Relaxed structures from a DFT study of gaseous GeMe(OMe); name: methoxo(methyl)germanium

They can include metastable forms and fragments. An ion may have rearranged or come apart. Learned potentials proposed many of the starting structures.

The neutral form of GeMe(OMe) (2 C, 1 Ge, 6 H and 1 O atoms, singlet), relaxed in ωB97X-D3(BJ):
10
pbc="F F F"
Ge -0.118 0.874 0.863
C -1.824 1.072 -0.122
H -2.44 1.882 0.274
H -1.612 1.262 -1.179
H -2.384 0.134 -0.064
C 1.724 -1.063 0.059
O 0.464 -0.462 -0.173
H 1.589 -2.13 0.262
H 2.249 -0.611 0.911
H 2.351 -0.957 -0.831

The cation of GeMe(OMe) (2 C, 1 Ge, 6 H and 1 O atoms, charge +1, doublet), relaxed in ωB97X-D3(BJ):
10
pbc="F F F"
Ge -0.234 0.804 0.731
C -1.968 1.136 -0.16
H -2.482 1.96 0.329
H -1.709 1.356 -1.198
H -2.511 0.192 -0.072
C 1.855 -1.124 0.091
O 0.586 -0.446 -0.079
H 1.639 -2.178 0.252
H 2.405 -0.713 0.938
H 2.418 -0.987 -0.831

The anion of GeMe(OMe) (2 C, 1 Ge, 6 H and 1 O atoms, charge -1, doublet), relaxed in ωB97X-D3(BJ):
10
pbc="F F F"
Ge 0.088 1.158 0.487
C -1.841 1.075 -0.147
H -2.351 2.022 0.068
H -1.886 0.893 -1.227
H -2.38 0.266 0.359
C 1.705 -1.089 0.099
O 0.42 -0.61 -0.111
H 1.792 -2.116 -0.291
H 1.979 -1.12 1.17
H 2.475 -0.479 -0.407
